Relaxed structures from a DFT study of these cases:
- a 2-atom W cluster on β-Si3N4(10-10) with 4.5 NH2 and 4.5 NH per nm²
- a single W adatom on β-Si3N4(10-10) with 4.5 NH2 and 4.5 NH per nm²
- a 3-atom W cluster on β-Si3N4(10-10) with 4.5 NH2 and 4.5 NH per nm²
- a 4-atom W cluster on β-Si3N4(10-10) with 4.5 NH2 and 4.5 NH per nm²
- a 5-atom W cluster on β-Si3N4(10-10) with 4.5 NH2 and 4.5 NH per nm²
- a 6-atom W cluster on β-Si3N4(10-10) with 4.5 NH2 and 4.5 NH per nm²

They can include metastable forms and reference structures, such as a clean host or a free molecule. Learned potentials proposed many of the starting structures, and made any amorphous part.

A slab (H30N54Si36W3), relaxed in PBEsol with the first 48 atoms held:
123
Lattice="11.5584 0 0 -1.5723 11.451 0 0 0 27.6" pbc="T T F"
H 10.956 0.417 2
H 8.768 2.326 2
H 6.58 4.234 2
H 4.391 6.142 2
H 2.203 8.051 2
H 0.014 9.96 2
H 4.838 0.961 3.159
H 2.649 2.87 3.159
H 0.461 4.778 3.159
H 9.831 6.686 3.159
H 7.642 8.595 3.159
H 5.454 10.504 3.159
Si 10.872 0.317 3.477
Si 8.683 2.225 3.477
Si 6.495 4.134 3.477
Si 4.306 6.042 3.477
Si 2.118 7.951 3.477
Si -0.071 9.859 3.477
N 5.232 0.477 3.956
N 9.247 0.663 3.975
N 3.044 2.386 3.956
N 7.058 2.571 3.975
N 0.855 4.294 3.956
N 4.87 4.48 3.975
N 10.225 6.203 3.956
N 2.681 6.388 3.975
N 8.037 8.111 3.956
N 0.493 8.297 3.975
N 5.848 10.02 3.956
N 9.863 10.205 3.975
N 0.355 1.511 4.179
N 9.725 3.42 4.179
N 7.536 5.328 4.179
N 5.348 7.237 4.179
N 3.159 9.145 4.179
N 0.971 11.054 4.179
Si 1.998 1.186 4.629
Si -0.19 3.095 4.629
Si 9.18 5.004 4.629
Si 6.991 6.912 4.629
Si 4.803 8.82 4.629
Si 2.614 10.729 4.629
Si 6.138 1.516 4.997
Si 3.95 3.425 4.997
Si 1.761 5.333 4.997
Si -0.427 7.242 4.997
Si 8.943 9.15 4.997
Si 6.754 11.059 4.997
N 5.058 2.496 5.941
N 2.869 4.41 5.945
N 7.254 0.593 5.953
N 0.69 6.328 5.955
N 10.067 8.251 5.971
N 7.885 10.154 5.971
N 2.125 1.306 6.351
N -0.083 3.206 6.354
N 9.283 5.097 6.368
N 7.099 6.99 6.371
N 4.928 8.903 6.367
N 2.758 10.818 6.351
Si 3.248 0.368 7.255
Si 1.056 2.307 7.306
Si 10.417 4.193 7.326
Si 8.231 6.091 7.342
Si 6.051 7.994 7.338
Si 3.869 9.893 7.321
Si 7.397 0.748 7.677
Si 5.201 2.669 7.663
Si 3.012 4.55 7.673
Si 0.828 6.459 7.687
Si 10.203 8.387 7.715
Si 8.018 10.291 7.715
N 6.836 2.331 8.109
N 4.678 4.256 8.055
N 9.013 0.415 8.195
N 2.472 6.127 8.161
N 0.286 8.036 8.182
N 0.115 1.27 8.312
N 4.222 1.363 8.334
N 2.024 3.301 8.304
N -0.207 5.244 8.313
N 9.145 7.176 8.314
N 6.952 9.086 8.312
N 9.662 9.973 8.268
N 0.792 10.788 8.326
N 4.732 11.017 8.313
N 9.519 3.184 8.43
N 2.972 8.887 8.411
N 7.347 5.081 8.474
N 5.155 6.984 8.453
H 4.981 0.682 8.636
Si 10.076 1.603 8.877
Si 7.874 3.473 8.907
Si 5.688 5.389 8.879
Si 3.501 7.312 8.898
Si 1.33 9.229 8.889
Si -0.811 11.218 8.86
H -0.026 4.926 9.267
H 9.284 6.881 9.279
H 7.07 8.806 9.285
H 4.817 10.777 9.306
H 1.973 3.249 9.368
W 3.108 1.311 10.219
N 1.129 0.113 10.556
N 10.108 1.357 10.594
N 7.648 3.134 10.567
N 5.37 5.095 10.612
N 3.354 7.118 10.61
N 1.057 9.201 10.589
H 6.765 2.683 10.892
H 0.312 0.541 11.019
H 9.175 1.254 11
H 4.938 5.956 11.009
H 2.689 6.422 10.963
H 0.99 8.292 11.046
H 10.582 2.114 11.1
H 6.232 4.835 11.11
H 1.664 9.86 11.119
H -0.145 10.711 11.053
W 3.832 3.442 11.205
H 3.386 7.944 11.208
H 8.207 3.524 11.321
W 4.472 1.415 11.997

A slab (H30N54Si36W3), relaxed in rev-vdW-DF2 with the first 48 atoms held:
123
Lattice="11.5584 0 0 -1.5723 11.451 0 0 0 27.6" pbc="T T F"
H 10.956 0.417 2
H 8.768 2.326 2
H 6.58 4.234 2
H 4.391 6.142 2
H 2.203 8.051 2
H 0.014 9.96 2
H 4.838 0.961 3.159
H 2.649 2.87 3.159
H 0.461 4.778 3.159
H 9.831 6.686 3.159
H 7.642 8.595 3.159
H 5.454 10.504 3.159
Si 10.872 0.317 3.477
Si 8.683 2.225 3.477
Si 6.495 4.134 3.477
Si 4.306 6.042 3.477
Si 2.118 7.951 3.477
Si -0.071 9.859 3.477
N 5.232 0.477 3.956
N 9.247 0.663 3.975
N 3.044 2.386 3.956
N 7.058 2.571 3.975
N 0.855 4.294 3.956
N 4.87 4.48 3.975
N 10.225 6.203 3.956
N 2.681 6.388 3.975
N 8.037 8.111 3.956
N 0.493 8.297 3.975
N 5.848 10.02 3.956
N 9.863 10.205 3.975
N 0.355 1.511 4.179
N 9.725 3.42 4.179
N 7.536 5.328 4.179
N 5.348 7.237 4.179
N 3.159 9.145 4.179
N 0.971 11.054 4.179
Si 1.998 1.186 4.629
Si -0.19 3.095 4.629
Si 9.18 5.004 4.629
Si 6.991 6.912 4.629
Si 4.803 8.82 4.629
Si 2.614 10.729 4.629
Si 6.138 1.516 4.997
Si 3.95 3.425 4.997
Si 1.761 5.333 4.997
Si -0.427 7.242 4.997
Si 8.943 9.15 4.997
Si 6.754 11.059 4.997
N 5.058 2.496 5.947
N 2.87 4.41 5.948
N 7.253 0.592 5.956
N 0.687 6.322 5.958
N 10.064 8.246 5.974
N 7.884 10.15 5.976
N 2.124 1.305 6.358
N -0.09 3.201 6.357
N 9.278 5.095 6.371
N 7.092 6.989 6.374
N 4.92 8.899 6.37
N 2.754 10.821 6.357
Si 3.245 0.367 7.27
Si 1.05 2.305 7.313
Si 10.414 4.192 7.334
Si 8.226 6.09 7.348
Si 6.045 7.993 7.345
Si 3.866 9.894 7.329
Si 7.398 0.749 7.684
Si 5.204 2.675 7.672
Si 3.018 4.56 7.677
Si 0.831 6.461 7.691
Si 10.203 8.388 7.721
Si 8.019 10.292 7.723
N 6.839 2.334 8.124
N 4.68 4.263 8.075
N 9.019 0.42 8.197
N 2.476 6.136 8.168
N 0.289 8.04 8.176
N 0.126 1.276 8.347
N 2.021 3.312 8.301
N -0.202 5.242 8.313
N 9.147 7.174 8.316
N 6.953 9.085 8.317
N 9.665 9.975 8.28
N 0.791 10.792 8.349
N 4.745 11.008 8.317
N 4.212 1.377 8.354
N 9.523 3.187 8.449
N 2.972 8.895 8.431
N 7.346 5.084 8.487
N 5.155 6.991 8.475
H 4.949 0.708 8.695
Si 10.076 1.603 8.898
Si 7.878 3.478 8.924
Si 5.691 5.397 8.906
Si 3.5 7.318 8.92
Si 1.326 9.227 8.901
Si -0.812 11.215 8.891
H 1.902 3.299 9.342
H -0.119 5.002 9.302
H 9.172 6.971 9.315
H 6.989 8.872 9.314
H 4.819 10.777 9.313
W 3.139 1.313 10.31
N 1.123 0.097 10.598
N 10.079 1.332 10.613
N 7.662 3.155 10.589
N 5.397 5.103 10.649
N 3.343 7.12 10.631
N 1.027 9.148 10.599
H 6.814 2.668 10.932
H 9.151 1.169 11.008
H 2.674 6.435 10.993
H 0.911 8.222 11.01
H 0.324 0.534 11.07
H 6.264 4.836 11.13
H 4.99 5.958 11.068
H -0.167 10.697 11.1
H 10.522 2.08 11.156
H 3.412 7.934 11.242
H 1.643 9.741 11.18
W 3.841 3.421 11.315
H 8.252 3.516 11.333
W 4.528 1.367 12.078

A slab (H30N54Si36W4), relaxed in r2SCAN+rVV10 with the first 48 atoms held:
124
Lattice="11.5584 0 0 -1.5723 11.451 0 0 0 27.6" pbc="T T F"
H 10.956 0.417 2
H 8.768 2.326 2
H 6.58 4.234 2
H 4.391 6.142 2
H 2.203 8.051 2
H 0.014 9.96 2
H 4.838 0.961 3.159
H 2.649 2.87 3.159
H 0.461 4.778 3.159
H 9.831 6.686 3.159
H 7.642 8.595 3.159
H 5.454 10.504 3.159
Si 10.872 0.317 3.477
Si 8.683 2.225 3.477
Si 6.495 4.134 3.477
Si 4.306 6.042 3.477
Si 2.118 7.951 3.477
Si -0.071 9.859 3.477
N 5.232 0.477 3.956
N 9.247 0.663 3.975
N 3.044 2.386 3.956
N 7.058 2.571 3.975
N 0.855 4.294 3.956
N 4.87 4.48 3.975
N 10.225 6.203 3.956
N 2.681 6.388 3.975
N 8.037 8.111 3.956
N 0.493 8.297 3.975
N 5.848 10.02 3.956
N 9.863 10.205 3.975
N 0.355 1.511 4.179
N 9.725 3.42 4.179
N 7.536 5.328 4.179
N 5.348 7.237 4.179
N 3.159 9.145 4.179
N 0.971 11.054 4.179
Si 1.998 1.186 4.629
Si -0.19 3.095 4.629
Si 9.18 5.004 4.629
Si 6.991 6.912 4.629
Si 4.803 8.82 4.629
Si 2.614 10.729 4.629
Si 6.138 1.516 4.997
Si 3.95 3.425 4.997
Si 1.761 5.333 4.997
Si -0.427 7.242 4.997
Si 8.943 9.15 4.997
Si 6.754 11.059 4.997
N 7.274 0.611 5.926
N 5.056 2.499 5.941
N 2.874 4.409 5.944
N 7.864 10.139 5.95
N 0.684 6.329 5.955
N 10.062 8.232 5.957
N 2.703 10.804 6.349
N 2.099 1.268 6.35
N -0.085 3.179 6.359
N 9.284 5.084 6.362
N 7.116 7.011 6.372
N 4.946 8.926 6.359
Si 3.215 0.354 7.305
Si 1.035 2.255 7.307
Si 10.4 4.159 7.317
Si 8.22 6.064 7.325
Si 6.027 7.981 7.322
Si 3.827 9.873 7.272
Si 7.382 0.754 7.642
Si 5.17 2.625 7.666
Si 2.991 4.528 7.672
Si 0.807 6.45 7.691
Si 10.191 8.355 7.691
Si 8.003 10.278 7.668
N 6.817 2.313 8.095
N 2.442 6.098 8.137
N 9.617 9.927 8.144
N 9.001 0.386 8.168
N 4.626 4.194 8.169
N 0.261 8.027 8.231
N 4.764 10.961 8.232
N 4.142 1.409 8.275
N 1.942 3.325 8.292
N -0.26 5.249 8.293
N 9.105 7.169 8.309
N 2.94 8.836 8.323
N 0.143 1.222 8.371
N 9.5 3.124 8.385
N 7.323 5.04 8.412
N 5.128 6.94 8.36
N 6.925 9.078 8.379
N 0.739 10.778 8.364
Si 10.085 1.565 8.898
Si 7.868 3.451 8.865
Si 5.678 5.377 8.868
Si 3.491 7.276 8.855
Si 1.348 9.244 8.873
Si -0.887 11.099 8.858
H 7.493 8.484 8.99
H 4.158 11.341 9.002
H 2.17 2.969 9.211
H -0.081 4.931 9.237
H 9.346 6.81 9.225
H 4.211 1.203 9.279
W 5.846 10.297 10.195
N 3.205 7.092 10.531
N -0.972 10.784 10.547
N 10.026 1.477 10.591
N 7.673 3.135 10.594
N 5.605 5.183 10.579
N 1.519 9.347 10.623
H 2.99 6.168 10.875
H 9.663 10.564 10.912
H 7.078 3.871 10.994
H 4.814 4.688 10.966
H 1.768 8.434 11.01
H 0.648 9.685 11.034
H 9.394 0.806 11.06
H 10.875 1.61 11.118
H 8.57 3.076 11.074
H 5.8 6.005 11.141
H 3.815 7.613 11.168
W 3.562 10.496 11.202
H -0.517 11.438 11.173
W 6.699 1.001 11.319
W 5.528 10.456 12.518

A slab (H30N54Si36W4), relaxed in r2SCAN+rVV10 with the first 48 atoms held:
124
Lattice="11.5584 0 0 -1.5723 11.451 0 0 0 27.6" pbc="T T F"
H 10.956 0.417 2
H 8.768 2.326 2
H 6.58 4.234 2
H 4.391 6.142 2
H 2.203 8.051 2
H 0.014 9.96 2
H 4.838 0.961 3.159
H 2.649 2.87 3.159
H 0.461 4.778 3.159
H 9.831 6.686 3.159
H 7.642 8.595 3.159
H 5.454 10.504 3.159
Si 10.872 0.317 3.477
Si 8.683 2.225 3.477
Si 6.495 4.134 3.477
Si 4.306 6.042 3.477
Si 2.118 7.951 3.477
Si -0.071 9.859 3.477
N 5.232 0.477 3.956
N 9.247 0.663 3.975
N 3.044 2.386 3.956
N 7.058 2.571 3.975
N 0.855 4.294 3.956
N 4.87 4.48 3.975
N 10.225 6.203 3.956
N 2.681 6.388 3.975
N 8.037 8.111 3.956
N 0.493 8.297 3.975
N 5.848 10.02 3.956
N 9.863 10.205 3.975
N 0.355 1.511 4.179
N 9.725 3.42 4.179
N 7.536 5.328 4.179
N 5.348 7.237 4.179
N 3.159 9.145 4.179
N 0.971 11.054 4.179
Si 1.998 1.186 4.629
Si -0.19 3.095 4.629
Si 9.18 5.004 4.629
Si 6.991 6.912 4.629
Si 4.803 8.82 4.629
Si 2.614 10.729 4.629
Si 6.138 1.516 4.997
Si 3.95 3.425 4.997
Si 1.761 5.333 4.997
Si -0.427 7.242 4.997
Si 8.943 9.15 4.997
Si 6.754 11.059 4.997
N 7.246 0.589 5.937
N 5.061 2.503 5.948
N 10.053 8.225 5.945
N 7.881 10.146 5.927
N 2.88 4.425 5.96
N 0.695 6.33 5.959
N 2.706 10.816 6.349
N 2.1 1.272 6.36
N -0.086 3.174 6.364
N 9.296 5.091 6.364
N 7.133 7.014 6.358
N 4.908 8.911 6.352
Si 3.224 0.357 7.313
Si 1.039 2.263 7.32
Si 10.412 4.17 7.322
Si 8.232 6.081 7.323
Si 6.034 7.972 7.278
Si 3.83 9.906 7.291
Si 8.018 10.295 7.642
Si 7.371 0.732 7.658
Si 5.188 2.625 7.676
Si 3.006 4.551 7.695
Si 0.817 6.459 7.695
Si 10.181 8.367 7.667
N 9.029 0.42 8.073
N 6.832 2.299 8.134
N 9.639 9.952 8.105
N 4.644 4.196 8.164
N 2.453 6.129 8.223
N 0.245 8.035 8.163
N 4.153 1.411 8.293
N 1.947 3.343 8.296
N -0.25 5.259 8.3
N 5.127 6.935 8.31
N 9.092 7.199 8.313
N 2.926 8.877 8.341
N 6.897 9.116 8.29
N 4.785 10.942 8.266
N 0.145 1.236 8.412
N 9.513 3.149 8.414
N 7.333 5.052 8.386
N 0.76 10.788 8.395
H 6.112 9.737 8.587
Si 10.06 1.567 8.838
Si 3.538 7.348 8.848
Si 7.86 3.477 8.87
Si 5.689 5.391 8.853
Si 1.31 9.209 8.863
Si -0.873 11.1 8.868
H 4.319 1.106 9.244
H 2.129 3.024 9.237
H -0.046 4.924 9.231
H 9.363 6.827 9.216
H 4.662 10.889 9.293
W 7.266 8.857 10.471
N 9.874 1.325 10.604
N 7.653 3.278 10.552
N 5.451 5.332 10.559
N 3.632 7.425 10.616
N 1.295 8.938 10.562
N -1.037 10.874 10.551
H 3.969 6.511 10.948
H 9.765 10.306 10.942
H 10.789 1.103 11.001
H 9.496 2.174 11.022
H 7.288 2.417 10.955
H 5.603 4.415 10.959
H 2.697 7.635 10.975
H 0.382 8.923 10.995
H 6.024 6.012 11.067
H 1.921 9.542 11.097
H 7.887 3.978 11.238
H -0.304 11.081 11.21
W 6.962 11.004 11.341
W 5.152 8.931 11.452
W 4.721 11.163 11.915

A slab (H30N54Si36W4), relaxed in r2SCAN+rVV10 with the first 48 atoms held:
124
Lattice="11.5584 0 0 -1.5723 11.451 0 0 0 27.6" pbc="T T F"
H 10.956 0.417 2
H 8.768 2.326 2
H 6.58 4.234 2
H 4.391 6.142 2
H 2.203 8.051 2
H 0.014 9.96 2
H 4.838 0.961 3.159
H 2.649 2.87 3.159
H 0.461 4.778 3.159
H 9.831 6.686 3.159
H 7.642 8.595 3.159
H 5.454 10.504 3.159
Si 10.872 0.317 3.477
Si 8.683 2.225 3.477
Si 6.495 4.134 3.477
Si 4.306 6.042 3.477
Si 2.118 7.951 3.477
Si -0.071 9.859 3.477
N 5.232 0.477 3.956
N 9.247 0.663 3.975
N 3.044 2.386 3.956
N 7.058 2.571 3.975
N 0.855 4.294 3.956
N 4.87 4.48 3.975
N 10.225 6.203 3.956
N 2.681 6.388 3.975
N 8.037 8.111 3.956
N 0.493 8.297 3.975
N 5.848 10.02 3.956
N 9.863 10.205 3.975
N 0.355 1.511 4.179
N 9.725 3.42 4.179
N 7.536 5.328 4.179
N 5.348 7.237 4.179
N 3.159 9.145 4.179
N 0.971 11.054 4.179
Si 1.998 1.186 4.629
Si -0.19 3.095 4.629
Si 9.18 5.004 4.629
Si 6.991 6.912 4.629
Si 4.803 8.82 4.629
Si 2.614 10.729 4.629
Si 6.138 1.516 4.997
Si 3.95 3.425 4.997
Si 1.761 5.333 4.997
Si -0.427 7.242 4.997
Si 8.943 9.15 4.997
Si 6.754 11.059 4.997
N 7.249 0.587 5.937
N 5.06 2.499 5.948
N 10.05 8.222 5.939
N 7.876 10.149 5.915
N 2.88 4.421 5.958
N 0.693 6.327 5.955
N 2.091 1.272 6.362
N -0.093 3.174 6.364
N 9.293 5.09 6.359
N 7.107 6.997 6.357
N 4.93 8.944 6.366
N 2.716 10.826 6.361
Si 3.219 0.363 7.319
Si 1.037 2.269 7.324
Si 10.411 4.176 7.322
Si 8.227 6.074 7.311
Si 6.024 7.979 7.288
Si 3.834 9.904 7.312
Si 8.047 10.311 7.615
Si 7.403 0.748 7.652
Si 5.195 2.635 7.675
Si 3.014 4.562 7.694
Si 0.829 6.467 7.689
Si 10.199 8.37 7.655
N 9.064 0.438 8.044
N 6.841 2.302 8.119
N 0.258 8.047 8.146
N 9.657 9.961 8.077
N 4.653 4.205 8.169
N 2.464 6.14 8.205
N 4.186 1.396 8.287
N 1.965 3.342 8.286
N -0.239 5.265 8.289
N 5.121 6.964 8.347
N 9.118 7.184 8.293
N 7.046 9.023 8.264
N 4.835 10.926 8.325
N 0.146 1.26 8.436
N 9.504 3.171 8.419
N 7.327 5.065 8.386
N 2.915 8.889 8.358
N 0.751 10.812 8.413
H 7.709 8.382 8.729
Si 10.057 1.597 8.863
Si 7.848 3.491 8.874
Si 5.686 5.411 8.872
Si 3.522 7.362 8.898
Si 1.3 9.227 8.878
Si -0.887 11.114 8.872
H 4.301 11.271 9.135
H 9.347 6.84 9.217
H 4.096 1.306 9.293
H 1.998 3.142 9.276
H -0.105 4.984 9.251
W 6.071 9.863 10.053
N 7.554 3.314 10.54
N -1.137 10.809 10.531
N 9.859 1.481 10.639
N 5.45 5.411 10.572
N 1.232 8.967 10.57
N 3.419 7.334 10.668
H 9.563 10.354 10.849
H 7.316 2.401 10.948
H 2.442 7.491 10.937
H 10.738 1.147 11.035
H 9.651 2.402 11.017
H 5.722 4.55 11.029
H 5.91 6.204 11.028
H 3.762 6.426 10.996
H 0.31 9.063 10.973
H 1.913 9.504 11.117
H 7.885 3.969 11.232
H -0.542 11.132 11.278
W 4.779 8.907 11.647
W 6.817 11.339 11.605
W 4.62 11.13 12.276

A slab (H30N54Si36W4), relaxed in r2SCAN+rVV10 with the first 48 atoms held:
124
Lattice="11.5584 0 0 -1.5723 11.451 0 0 0 27.6" pbc="T T F"
H 10.956 0.417 2
H 8.768 2.326 2
H 6.58 4.234 2
H 4.391 6.142 2
H 2.203 8.051 2
H 0.014 9.96 2
H 4.838 0.961 3.159
H 2.649 2.87 3.159
H 0.461 4.778 3.159
H 9.831 6.686 3.159
H 7.642 8.595 3.159
H 5.454 10.504 3.159
Si 10.872 0.317 3.477
Si 8.683 2.225 3.477
Si 6.495 4.134 3.477
Si 4.306 6.042 3.477
Si 2.118 7.951 3.477
Si -0.071 9.859 3.477
N 5.232 0.477 3.956
N 9.247 0.663 3.975
N 3.044 2.386 3.956
N 7.058 2.571 3.975
N 0.855 4.294 3.956
N 4.87 4.48 3.975
N 10.225 6.203 3.956
N 2.681 6.388 3.975
N 8.037 8.111 3.956
N 0.493 8.297 3.975
N 5.848 10.02 3.956
N 9.863 10.205 3.975
N 0.355 1.511 4.179
N 9.725 3.42 4.179
N 7.536 5.328 4.179
N 5.348 7.237 4.179
N 3.159 9.145 4.179
N 0.971 11.054 4.179
Si 1.998 1.186 4.629
Si -0.19 3.095 4.629
Si 9.18 5.004 4.629
Si 6.991 6.912 4.629
Si 4.803 8.82 4.629
Si 2.614 10.729 4.629
Si 6.138 1.516 4.997
Si 3.95 3.425 4.997
Si 1.761 5.333 4.997
Si -0.427 7.242 4.997
Si 8.943 9.15 4.997
Si 6.754 11.059 4.997
N 7.262 0.6 5.931
N 5.064 2.503 5.931
N 2.872 4.409 5.945
N 7.865 10.134 5.946
N 0.69 6.332 5.956
N 10.065 8.237 5.957
N 2.086 1.27 6.349
N -0.084 3.184 6.36
N 9.286 5.089 6.363
N 7.106 7.004 6.364
N 4.937 8.927 6.363
N 2.72 10.816 6.356
Si 3.212 0.361 7.287
Si 1.04 2.269 7.312
Si 10.416 4.179 7.318
Si 8.229 6.088 7.321
Si 6.046 7.996 7.325
Si 3.852 9.892 7.296
Si 7.405 0.761 7.647
Si 5.197 2.66 7.647
Si 3.005 4.542 7.67
Si 0.823 6.467 7.688
Si 10.193 8.377 7.691
Si 7.997 10.283 7.668
N 9.025 0.417 8.111
N 6.851 2.345 8.069
N 4.651 4.22 8.126
N 2.465 6.115 8.146
N 4.174 1.416 8.239
N 0.275 8.048 8.205
N 9.625 9.956 8.155
N 1.974 3.325 8.286
N -0.23 5.258 8.29
N 9.128 7.178 8.292
N 2.952 8.856 8.339
N 6.898 9.124 8.301
N 4.682 11.069 8.315
N 0.154 1.25 8.396
N 9.526 3.151 8.409
N 7.334 5.067 8.417
N 5.154 6.969 8.398
N 0.756 10.793 8.368
H 5.447 0.274 8.492
Si 7.884 3.483 8.837
Si 10.08 1.563 8.867
Si 5.681 5.392 8.871
Si 3.506 7.301 8.86
Si 1.354 9.254 8.864
Si -0.868 11.122 8.87
H -0.084 4.967 9.246
H 4.029 1.375 9.267
H 2.1 3.048 9.252
H 9.255 6.902 9.255
H 7.038 8.85 9.266
N 9.947 1.315 10.546
N 7.755 3.272 10.618
N 5.451 5.179 10.551
N 3.259 7.203 10.56
N 1.382 9.221 10.639
N -0.883 10.836 10.566
W 4.797 10.991 10.58
H 5.212 4.27 10.947
H 3.486 6.292 10.941
H 1.676 8.274 10.915
H 9.148 0.827 10.962
H 8.704 3.145 10.976
H 7.355 4.123 11.011
H 0.434 9.43 10.968
H 9.769 10.878 11.01
H 3.779 7.917 11.083
H -0.202 11.373 11.104
H 10.663 1.565 11.208
H 5.743 5.848 11.247
W 4.347 1.371 11.662
W 6.625 1.55 11.655
W 2.868 10.536 11.723

A slab (H30N54Si36W4), relaxed in r2SCAN+rVV10 with the first 48 atoms held:
124
Lattice="11.5584 0 0 -1.5723 11.451 0 0 0 27.6" pbc="T T F"
H 10.956 0.417 2
H 8.768 2.326 2
H 6.58 4.234 2
H 4.391 6.142 2
H 2.203 8.051 2
H 0.014 9.96 2
H 4.838 0.961 3.159
H 2.649 2.87 3.159
H 0.461 4.778 3.159
H 9.831 6.686 3.159
H 7.642 8.595 3.159
H 5.454 10.504 3.159
Si 10.872 0.317 3.477
Si 8.683 2.225 3.477
Si 6.495 4.134 3.477
Si 4.306 6.042 3.477
Si 2.118 7.951 3.477
Si -0.071 9.859 3.477
N 5.232 0.477 3.956
N 9.247 0.663 3.975
N 3.044 2.386 3.956
N 7.058 2.571 3.975
N 0.855 4.294 3.956
N 4.87 4.48 3.975
N 10.225 6.203 3.956
N 2.681 6.388 3.975
N 8.037 8.111 3.956
N 0.493 8.297 3.975
N 5.848 10.02 3.956
N 9.863 10.205 3.975
N 0.355 1.511 4.179
N 9.725 3.42 4.179
N 7.536 5.328 4.179
N 5.348 7.237 4.179
N 3.159 9.145 4.179
N 0.971 11.054 4.179
Si 1.998 1.186 4.629
Si -0.19 3.095 4.629
Si 9.18 5.004 4.629
Si 6.991 6.912 4.629
Si 4.803 8.82 4.629
Si 2.614 10.729 4.629
Si 6.138 1.516 4.997
Si 3.95 3.425 4.997
Si 1.761 5.333 4.997
Si -0.427 7.242 4.997
Si 8.943 9.15 4.997
Si 6.754 11.059 4.997
N 2.875 4.413 5.947
N 7.868 10.134 5.945
N 7.261 0.613 5.952
N 5.082 2.515 5.952
N 0.69 6.332 5.956
N 10.064 8.234 5.955
N 2.09 1.267 6.349
N 4.899 8.894 6.348
N 2.704 10.801 6.346
N -0.075 3.188 6.358
N 9.296 5.1 6.359
N 7.106 7.014 6.358
Si 3.222 0.356 7.289
Si 1.046 2.271 7.31
Si 10.424 4.186 7.308
Si 8.233 6.101 7.307
Si 6.037 8.002 7.31
Si 3.842 9.895 7.29
Si 7.37 0.7 7.684
Si 5.167 2.624 7.684
Si 2.999 4.539 7.674
Si 0.818 6.46 7.688
Si 10.191 8.373 7.685
Si 7.991 10.269 7.672
N 9.014 0.397 8.142
N 4.64 4.21 8.146
N 9.63 9.951 8.145
N 2.458 6.116 8.152
N 0.273 8.042 8.199
N 4.117 1.426 8.252
N 6.802 2.273 8.261
N 1.954 3.336 8.303
N -0.223 5.245 8.296
N 9.154 7.156 8.28
N 6.951 9.065 8.288
N 4.76 10.944 8.251
N 0.147 1.249 8.389
N 9.513 3.142 8.369
N 7.317 5.06 8.368
N 5.138 6.976 8.386
N 2.948 8.87 8.366
N 0.75 10.789 8.367
Si 10.071 1.56 8.847
Si 7.898 3.511 8.826
Si 5.671 5.402 8.847
Si 1.338 9.246 8.847
Si 3.496 7.307 8.851
Si -0.875 11.121 8.851
H 2.255 2.927 9.181
H 0.015 4.883 9.209
H 6.624 9.183 9.238
H 4.121 1.259 9.268
H 9.143 6.992 9.275
H 4.635 10.888 9.271
N 9.933 1.351 10.54
N 5.504 5.232 10.542
N 7.776 3.37 10.609
N 3.248 7.221 10.56
N 1.373 9.277 10.629
N -0.919 10.854 10.559
H 9.114 0.927 10.972
W 6.303 1.681 10.963
H 8.671 3.131 11.027
H 7.396 4.22 11.018
H 5.159 4.377 10.975
H 3.436 6.308 10.952
H 1.71 8.364 10.956
H 0.423 9.48 10.961
H 9.711 10.931 10.953
H 1.282 0.008 11.088
H 3.773 7.916 11.091
H 10.604 1.699 11.205
H 5.736 5.955 11.204
W 2.786 10.897 11.427
W 4.234 1.666 11.951
W 5.003 11.085 11.955
